Relaxed structures: I-42d MgGeAs2(110) on Fm-3m K2PtCl6(100)

3 cells of MgGeAs2(110) on 3 of K2PtCl6(100), with [1-11] along [011]; the film is strained by +4.0% and −3.6% in the plane and −0.5% along its normal. The learned potential PET-MAD placed the film on the substrate, for up to three pairs of terminations. DFT then relaxed up to 6 Å on each side of the interface, with the rest of the substrate held and the rest of the film rigid, and the same atoms of each slab alone.

The interface (66 As, 72 Cl, 33 Ge, 24 K, 33 Mg and 12 Pt atoms), relaxed in r2SCAN+rVV10:
240
Lattice="6.8319 0 0 0 20.4957 0 0 0 56" pbc="T T F"
Cl 3.388 3.41 6.6
Cl 3.388 10.242 6.6
Cl 3.388 17.074 6.6
K 3.358 6.827 7.061
K 3.358 13.659 7.061
K 3.358 20.491 7.061
Cl 1.765 1.764 9.013
Cl 5.075 1.769 8.964
Pt 3.417 3.411 8.953
Cl 1.751 5.043 9.003
Cl 5.064 5.064 8.965
Cl 1.765 8.595 9.013
Cl 5.075 8.601 8.964
Pt 3.417 10.243 8.953
Cl 1.751 11.875 9.003
Cl 5.064 11.896 8.965
Cl 1.765 15.427 9.013
Cl 5.075 15.433 8.964
Pt 3.417 17.075 8.953
Cl 1.751 18.707 9.003
Cl 5.064 18.728 8.965
Cl 3.441 3.414 11.278
Cl 3.441 10.245 11.278
Cl 3.441 17.077 11.278
K 0.003 3.412 11.384
K 0.003 10.244 11.384
K 0.003 17.076 11.384
K 3.419 6.827 11.462
Cl 6.825 6.83 11.508
K 3.419 13.659 11.462
Cl 6.825 13.662 11.508
K 3.419 20.491 11.462
Cl 6.825 20.494 11.508
Pt 0 0 13.841
Cl 1.645 1.645 13.841
Cl 5.187 1.645 13.841
Cl 1.645 5.187 13.841
Cl 5.187 5.187 13.841
Pt 0 6.832 13.841
Cl 1.645 8.477 13.841
Cl 5.187 8.477 13.841
Cl 1.645 12.018 13.841
Cl 5.187 12.018 13.841
Pt 0 13.664 13.841
Cl 1.645 15.309 13.841
Cl 5.187 15.309 13.841
Cl 1.645 18.85 13.841
Cl 5.187 18.85 13.841
Cl 0 0 16.167
Cl 0 6.832 16.167
Cl 0 13.664 16.167
K 3.416 0 16.256
K 0 3.416 16.256
Cl 3.416 3.416 16.345
K 3.416 6.832 16.256
K 0 10.248 16.256
Cl 3.416 10.248 16.345
K 3.416 13.664 16.256
K 0 17.08 16.256
Cl 3.416 17.08 16.345
Cl 1.771 1.771 18.672
Cl 5.061 1.771 18.672
Pt 3.416 3.416 18.672
Cl 1.771 5.061 18.672
Cl 5.061 5.061 18.672
Cl 1.771 8.602 18.672
Cl 5.061 8.602 18.672
Pt 3.416 10.248 18.672
Cl 1.771 11.893 18.672
Cl 5.061 11.893 18.672
Cl 1.771 15.434 18.672
Cl 5.061 15.434 18.672
Pt 3.416 17.08 18.672
Cl 1.771 18.725 18.672
Cl 5.061 18.725 18.672
K 3.509 0.085 21.018
K 0.004 3.449 21.041
Cl 3.416 3.418 21.016
K 3.5 6.841 21.05
K 0.016 10.133 20.972
Cl 3.368 10.223 20.982
K 3.485 13.705 20.953
Cl 3.374 17.097 20.995
K 6.742 17.207 21.081
Cl 0.244 6.705 21.254
Cl 0.373 0.033 21.366
Cl 0.543 14.176 21.847
Cl 5.158 11.98 22.854
Cl 5.149 8.26 23.337
Cl 5.014 19.166 23.296
Cl 1.574 8.895 23.377
Cl 4.759 15.203 23.458
Pt 0.265 6.997 23.575
Cl 5.785 1.831 23.671
Cl 2.227 5.737 23.726
Cl 1.355 18.329 23.69
Pt 0.172 20.337 23.679
Cl 5.75 5.095 23.757
Pt 6.442 13.622 23.897
Cl 2.185 0.982 23.963
Cl 1.308 12.079 24.191
Cl 0.972 15.136 25.021
K 1.04 3.485 25.326
K 6.065 10.165 25.444
K 5.722 17.257 25.44
Cl 0.317 7.34 25.882
Cl 5.195 13.065 25.878
Cl 6.657 20.169 26.048
As 6.041 4.955 27.717
As 1.69 11.93 27.651
As 3.679 18.692 27.675
As 3.845 8.792 28.028
Mg 6.199 13.045 28.147
Mg 1.35 19.764 28.069
As 1.464 1.917 28.211
As 5.999 15.68 28.244
Mg 3.878 6.178 28.388
Ge 1.729 9.819 28.529
Ge 3.826 16.613 28.644
Ge 6.147 2.88 28.693
Mg 0.165 5.898 30.004
As 0.305 8.543 29.993
Mg 4.635 19.504 30.014
As 4.757 1.628 30.143
Ge 4.886 9.448 30.132
Mg 2.468 12.703 30.055
As 2.447 15.35 30.102
As 4.933 11.915 30.2
Ge 2.545 2.59 30.251
As 2.576 5.047 30.313
Ge 0.234 16.31 30.29
As 0.279 18.753 30.272
As 3.763 8.514 32.12
As 1.423 1.663 32.2
Ge 5.923 12.846 32.237
As 5.969 15.301 32.214
Ge 1.341 19.713 32.249
Mg 5.883 2.635 32.297
As 5.922 5.259 32.329
Ge 3.644 6.059 32.264
Mg 1.35 9.423 32.258
Mg 3.596 16.275 32.283
As 1.37 12.053 32.351
As 3.614 18.896 32.353
As 2.496 5.225 34.242
As 4.773 12.057 34.242
As 0.219 18.889 34.242
Mg 2.47 2.615 34.344
Mg 4.748 9.447 34.344
Mg 0.193 16.279 34.344
As 4.849 1.646 34.449
Ge 0.226 6.018 34.362
As 0.295 8.478 34.449
Ge 2.503 12.85 34.362
As 2.572 15.31 34.449
Ge 4.781 19.682 34.362
As 5.991 5.061 36.339
As 1.436 11.893 36.339
As 3.713 18.725 36.339
Ge 5.916 2.602 36.426
Mg 3.612 6.031 36.447
Ge 1.362 9.434 36.426
Mg 5.889 12.863 36.447
Ge 3.639 16.266 36.426
Mg 1.335 19.695 36.447
As 1.354 1.808 36.549
As 3.631 8.64 36.549
As 5.909 15.472 36.549
As 4.773 1.809 38.425
As 0.219 8.641 38.425
As 2.496 15.473 38.425
Ge 2.503 2.602 38.545
Mg 0.193 6.031 38.528
Ge 4.781 9.434 38.545
Mg 2.47 12.863 38.528
Ge 0.226 16.266 38.545
Mg 4.748 19.694 38.528
As 2.572 5.062 38.632
As 4.849 11.894 38.632
As 0.295 18.726 38.632
As 1.436 1.645 40.522
As 3.713 8.477 40.522
As 5.991 15.309 40.522
Mg 5.889 2.615 40.63
Ge 3.639 6.018 40.609
Mg 1.335 9.447 40.63
Ge 5.916 12.85 40.609
Mg 3.612 16.279 40.63
Ge 1.362 19.682 40.609
As 5.909 5.224 40.732
As 1.354 12.056 40.732
As 3.631 18.888 40.732
As 2.496 5.225 42.609
As 4.773 12.057 42.609
As 0.219 18.889 42.609
Mg 2.47 2.615 42.711
Ge 0.226 6.018 42.729
Mg 4.748 9.447 42.711
Ge 2.503 12.85 42.729
Mg 0.193 16.279 42.711
Ge 4.781 19.682 42.729
As 4.849 1.646 42.815
As 0.295 8.478 42.815
As 2.572 15.31 42.815
As 6.004 5.061 44.741
As 1.45 11.893 44.741
As 3.727 18.725 44.741
Ge 5.947 2.593 44.776
Mg 3.601 6.037 44.811
Ge 1.393 9.425 44.776
Mg 5.878 12.869 44.811
Ge 3.67 16.257 44.776
Mg 1.323 19.701 44.811
As 1.394 1.816 44.92
As 3.672 8.648 44.92
As 5.949 15.48 44.92
As 4.794 1.768 46.752
As 0.239 8.6 46.752
As 2.517 15.432 46.752
Ge 2.546 2.63 46.934
Ge 4.824 9.462 46.934
Ge 0.269 16.294 46.934
As 2.554 5.093 47.036
Mg 0.146 5.993 47.029
As 4.831 11.925 47.036
Mg 2.423 12.825 47.029
As 0.276 18.757 47.036
Mg 4.701 19.657 47.029
Ge 4.137 6.15 48.518
Ge 6.414 12.981 48.518
Ge 1.859 19.813 48.518
Mg 6.19 2.828 48.631
Mg 1.636 9.66 48.631
Mg 3.913 16.492 48.631
As 1.7 1.69 49.03
As 3.977 8.521 49.03
As 6.255 15.353 49.03
As 6.053 5.273 49.419
As 1.498 12.105 49.419
As 3.775 18.937 49.419

The strained slab of I-42d MgGeAs2(110) alone (66 As, 33 Ge and 33 Mg atoms), relaxed in r2SCAN+rVV10:
132
Lattice="6.8319 0 0 0 20.4957 0 0 0 35.84" pbc="T T F"
As 6.116 5.172 7.037
As 1.561 12.004 7.038
As 3.838 18.836 7.038
As 1.51 2.031 7.427
As 3.787 8.863 7.428
As 6.064 15.695 7.428
Mg 3.894 6.233 7.82
Mg 6.171 13.065 7.82
Mg 1.616 19.898 7.82
Ge 6.214 3.049 7.91
Ge 1.659 9.881 7.91
Ge 3.936 16.713 7.91
As 4.821 1.78 9.398
Mg 0.162 5.972 9.403
As 0.268 8.611 9.398
Mg 2.439 12.804 9.403
As 2.545 15.443 9.398
Mg 4.716 19.636 9.403
Ge 2.552 2.618 9.544
Ge 4.83 9.45 9.544
Ge 0.275 16.282 9.544
As 2.556 5.073 9.692
As 4.833 11.905 9.692
As 0.278 18.737 9.692
As 1.454 1.676 11.528
As 3.732 8.508 11.528
As 6.009 15.34 11.528
Mg 5.895 2.636 11.649
Ge 3.64 6.055 11.644
Mg 1.341 9.468 11.649
Ge 5.918 12.886 11.644
Mg 3.618 16.3 11.65
Ge 1.363 19.719 11.644
As 5.923 5.268 11.712
As 1.368 12.099 11.712
As 3.645 18.931 11.712
As 2.492 5.248 13.62
As 4.769 12.08 13.62
As 0.214 18.912 13.62
Mg 2.466 2.638 13.722
Ge 0.222 6.041 13.74
Mg 4.743 9.47 13.722
Ge 2.499 12.873 13.74
Mg 0.189 16.301 13.722
Ge 4.777 19.704 13.74
As 4.845 1.669 13.826
As 0.29 8.501 13.826
As 2.568 15.333 13.826
As 5.987 5.084 15.717
As 1.432 11.916 15.717
As 3.709 18.748 15.717
Ge 5.912 2.625 15.804
Mg 3.608 6.054 15.825
Ge 1.358 9.457 15.804
Mg 5.885 12.886 15.825
Ge 3.635 16.289 15.804
Mg 1.331 19.718 15.825
As 1.35 1.831 15.926
As 3.627 8.663 15.926
As 5.904 15.495 15.926
As 4.769 1.832 17.803
As 0.214 8.664 17.803
As 2.492 15.496 17.803
Ge 2.499 2.625 17.923
Mg 0.189 6.054 17.906
Ge 4.777 9.457 17.923
Mg 2.466 12.885 17.906
Ge 0.222 16.288 17.923
Mg 4.743 19.717 17.906
As 2.568 5.085 18.01
As 4.845 11.917 18.01
As 0.29 18.749 18.01
As 1.432 1.668 19.9
As 3.709 8.5 19.9
As 5.987 15.332 19.9
Mg 5.885 2.638 20.008
Ge 3.635 6.041 19.987
Mg 1.331 9.47 20.008
Ge 5.912 12.873 19.987
Mg 3.608 16.302 20.008
Ge 1.358 19.705 19.987
As 5.904 5.247 20.11
As 1.35 12.079 20.11
As 3.627 18.911 20.11
As 2.492 5.248 21.986
As 4.769 12.08 21.986
As 0.214 18.912 21.986
Mg 2.466 2.638 22.089
Ge 0.222 6.041 22.107
Mg 4.743 9.47 22.089
Ge 2.499 12.873 22.107
Mg 0.189 16.301 22.089
Ge 4.777 19.704 22.107
As 4.845 1.669 22.193
As 0.29 8.501 22.193
As 2.568 15.333 22.193
As 6 5.084 24.118
As 1.445 11.916 24.118
As 3.723 18.748 24.118
Ge 5.943 2.616 24.154
Mg 3.597 6.06 24.188
Ge 1.389 9.448 24.154
Mg 5.874 12.892 24.188
Ge 3.666 16.28 24.154
Mg 1.319 19.724 24.188
As 1.39 1.839 24.298
As 3.667 8.671 24.298
As 5.945 15.502 24.298
As 4.79 1.791 26.13
As 0.235 8.623 26.13
As 2.513 15.455 26.13
Ge 2.542 2.653 26.312
Ge 4.82 9.485 26.312
Ge 0.265 16.316 26.312
As 2.55 5.116 26.413
Mg 0.142 6.016 26.406
As 4.827 11.948 26.413
Mg 2.419 12.848 26.406
As 0.272 18.78 26.413
Mg 4.696 19.68 26.406
Ge 4.133 6.173 27.896
Ge 6.41 13.004 27.896
Ge 1.855 19.836 27.896
Mg 6.186 2.851 28.008
Mg 1.631 9.683 28.008
Mg 3.909 16.515 28.008
As 1.696 1.712 28.408
As 3.973 8.544 28.408
As 6.25 15.376 28.408
As 6.048 5.296 28.796
As 1.494 12.128 28.796
As 3.771 18.96 28.796
